Relaxed point defects in ThNd7Ru8O24 (Pm)

Each is one defect in a periodic cell, named by the atoms that it adds and removes. Nearby atoms may have rearranged, and its site needn't be the most stable one. Unless it was free, the lattice is the bulk crystal's, which may come from another functional.

One O vacancy (Nd14O47Ru16Th2, net moment 14 μB), relaxed in r2SCAN:
79
Lattice="-6.9324 0 -7.9401 7.9845 -7.7319 0.0179 -13.8647 -15.4639 -15.8802" pbc="T T T"
O -15.258 -19.33 -22.382
O -17.04 -16.977 -22.302
Ru -15.048 -17.407 -21.819
Th -17.058 -15.44 -20.254
Nd -9.65 -19.33 -19.419
O -11.839 -19.33 -18.446
O -13.591 -16.984 -18.334
O -13.605 -13.799 -18.335
Ru -7.612 -20.998 -17.831
Ru -7.612 -17.662 -17.831
Ru -11.621 -17.396 -17.837
O -9.642 -17.803 -17.37
O -11.43 -15.46 -17.247
Nd -13.637 -15.411 -16.307
Nd -9.386 -15.5 -16.091
O -12.357 -13.131 -15.936
O -12.357 -10.065 -15.936
O -7.381 -21.541 -15.826
O -7.381 -17.119 -15.826
O -7.383 -13.952 -15.788
Nd -10.344 -11.598 -15.698
Nd -6.162 -19.33 -15.482
O -8.343 -11.598 -14.472
O -10.139 -13.979 -14.375
O -10.139 -9.217 -14.375
O -4.737 -15.459 -14.133
Ru -4.158 -21.272 -13.888
Ru -4.158 -17.388 -13.888
Ru -8.138 -13.511 -13.899
O -11.58 -11.598 -13.659
O -6.147 -17.791 -13.385
O -6.138 -13.13 -13.39
O -7.955 -15.45 -13.298
Th -10.126 -7.756 -12.314
Nd -5.961 -15.418 -12.069
O -8.937 -13.152 -11.99
O -8.937 -10.044 -11.99
O -8.916 -5.459 -11.957
O -3.936 -16.964 -11.831
O -3.898 -13.95 -11.838
Nd -6.863 -11.598 -11.718
Nd -2.648 -11.598 -11.455
O -4.838 -11.598 -10.515
O -6.672 -9.397 -10.395
O -6.658 -6.212 -10.394
O -1.168 -15.512 -10.196
Ru -4.669 -13.526 -9.911
Ru -0.672 -13.541 -9.891
Ru -4.669 -9.67 -9.911
Ru -0.672 -9.655 -9.891
Ru -4.688 -5.799 -9.897
O -8.165 -3.866 -9.648
O -2.679 -13.169 -9.415
O -2.679 -10.027 -9.415
O -4.497 -7.735 -9.307
Nd -6.704 -7.785 -8.367
Nd -2.454 -7.696 -8.151
O -5.413 -5.4 -7.979
O -5.413 -2.332 -7.979
O -0.451 -9.243 -7.848
Nd -3.373 -3.866 -7.735
Nd 0.814 -11.598 -7.492
O -3.175 -6.219 -6.422
O 2.196 -7.737 -6.193
Ru -1.205 -9.684 -5.959
Ru -5.186 -5.804 -5.964
Ru -5.186 -1.927 -5.964
Ru -1.184 -5.789 -5.938
O -4.612 -3.866 -5.681
O 0.795 -10.066 -5.45
O -1.022 -7.746 -5.358
O 0.785 -5.405 -5.445
Nd 0.971 -7.778 -4.129
O -1.983 -2.273 -4.017
O 3.035 -9.245 -3.898
O 2.996 -6.232 -3.891
Nd 0.049 -3.866 -3.78
O 5.764 -7.684 -2.256
O 4.222 -5.393 -1.49
